Relaxed structures: Fm-3m PbS(100) on F-43m InAs(110)

3 cells of PbS(100) on 2 of InAs(110), with [011] along [1-10]; the film is strained by +2.4% and −3.5% in the plane and +0.4% along its normal. The learned potential PET-MAD placed the film on the substrate, for up to three pairs of terminations. DFT then relaxed up to 6 Å on each side of the interface, with the rest of the substrate held and the rest of the film rigid, and the same atoms of each slab alone.

The interface (22 As, 22 In, 24 Pb and 24 S atoms), relaxed in r2SCAN+rVV10:
92
Lattice="4.3047 0 0 0 12.1754 0 0 0 60.48" pbc="T T F"
As 2.158 1.722 7.539
As 2.158 7.81 7.539
In 0.003 0.433 8.271
In 0.003 6.521 8.271
In 2.162 3.034 9.85
In 2.162 9.122 9.85
As 0.009 4.554 9.972
As 0.009 10.642 9.972
In 0.003 0.021 12.125
As 2.156 1.553 12.066
In 0.003 6.109 12.125
As 2.156 7.641 12.066
In 2.152 3.044 14.242
As 0 4.566 14.242
In 2.152 9.132 14.242
As 0 10.653 14.242
In 0 0 16.394
As 2.152 1.522 16.394
In 0 6.088 16.394
As 2.152 7.61 16.394
In 2.152 3.044 18.546
As 0 4.566 18.546
In 2.152 9.132 18.546
As 0 10.653 18.546
In 0 0 20.699
As 2.152 1.522 20.699
In 0 6.088 20.699
As 2.152 7.61 20.699
In 2.152 3.044 22.851
As 0 4.566 22.851
In 2.152 9.132 22.851
As 0 10.653 22.851
As 2.148 1.418 24.924
In 4.3 6.175 24.946
As 2.148 7.691 25.04
In 4.301 12.084 25.075
In 2.145 3.079 26.92
As 4.297 4.54 26.975
In 2.144 9.121 27.288
As 4.297 10.663 27.351
In 4.295 6.036 29.108
As 2.143 1.785 29.169
In 4.295 0.358 29.265
As 2.143 7.526 29.363
S 4.294 4.667 31.331
Pb 2.139 2.791 31.802
S 4.295 0.439 31.945
Pb 2.138 10.641 32.101
Pb 2.138 6.773 32.16
S 4.294 8.632 32.323
S 2.142 10.789 34.908
Pb 4.285 0.655 35.021
Pb 4.288 8.721 35.081
S 2.142 2.655 35.173
Pb 4.284 4.661 35.187
S 2.142 6.676 35.179
S 4.29 0.611 38.046
Pb 2.138 2.64 38.046
S 4.29 4.67 38.046
Pb 2.138 6.699 38.046
S 4.29 8.728 38.046
Pb 2.138 10.757 38.046
Pb 4.29 0.611 41.029
S 2.138 2.64 41.029
Pb 4.29 4.67 41.029
S 2.138 6.699 41.029
Pb 4.29 8.728 41.029
S 2.138 10.757 41.029
S 4.29 0.611 44.012
Pb 2.138 2.64 44.012
S 4.29 4.67 44.012
Pb 2.138 6.699 44.012
S 4.29 8.728 44.012
Pb 2.138 10.757 44.012
Pb 4.29 0.611 46.995
S 2.138 2.64 46.995
Pb 4.29 4.67 46.995
S 2.138 6.699 46.995
Pb 4.29 8.728 46.995
S 2.138 10.757 46.995
S 4.294 0.611 50.147
Pb 2.138 2.641 50.104
S 4.294 4.669 50.147
Pb 2.138 6.699 50.104
S 4.294 8.728 50.147
Pb 2.138 10.758 50.104
Pb 4.294 0.607 52.934
S 2.145 2.641 52.879
Pb 4.294 4.665 52.934
S 2.145 6.699 52.879
Pb 4.294 8.724 52.934
S 2.145 10.758 52.879

The strained slab of Fm-3m PbS(100) alone (24 Pb and 24 S atoms), relaxed in r2SCAN+rVV10:
48
Lattice="4.3047 0 0 0 12.1754 0 0 0 34.56" pbc="T T F"
S 0.022 0.624 6.922
Pb 2.089 2.647 6.867
S 0.016 4.682 6.92
Pb 2.095 6.705 6.868
S 0.019 8.741 6.918
Pb 2.097 10.761 6.867
Pb 4.289 0.624 9.697
S 2.147 2.651 9.651
Pb 4.288 4.681 9.696
S 2.148 6.71 9.65
Pb 4.293 8.74 9.697
S 2.153 10.768 9.652
S 4.284 0.622 12.805
Pb 2.132 2.651 12.805
S 4.284 4.681 12.805
Pb 2.132 6.71 12.805
S 4.284 8.739 12.805
Pb 2.132 10.768 12.805
Pb 4.284 0.622 15.788
S 2.132 2.651 15.788
Pb 4.284 4.681 15.788
S 2.132 6.71 15.788
Pb 4.284 8.739 15.788
S 2.132 10.768 15.788
S 4.284 0.622 18.771
Pb 2.132 2.651 18.771
S 4.284 4.681 18.771
Pb 2.132 6.71 18.771
S 4.284 8.739 18.771
Pb 2.132 10.768 18.771
Pb 4.284 0.622 21.754
S 2.132 2.651 21.754
Pb 4.284 4.681 21.754
S 2.132 6.71 21.754
Pb 4.284 8.739 21.754
S 2.132 10.768 21.754
S 4.288 0.622 24.906
Pb 2.132 2.652 24.863
S 4.288 4.68 24.906
Pb 2.132 6.71 24.863
S 4.288 8.739 24.906
Pb 2.132 10.768 24.863
S 2.14 2.652 27.638
S 2.14 6.71 27.638
S 2.14 10.769 27.638
Pb 4.288 0.618 27.693
Pb 4.288 4.676 27.693
Pb 4.288 8.735 27.693
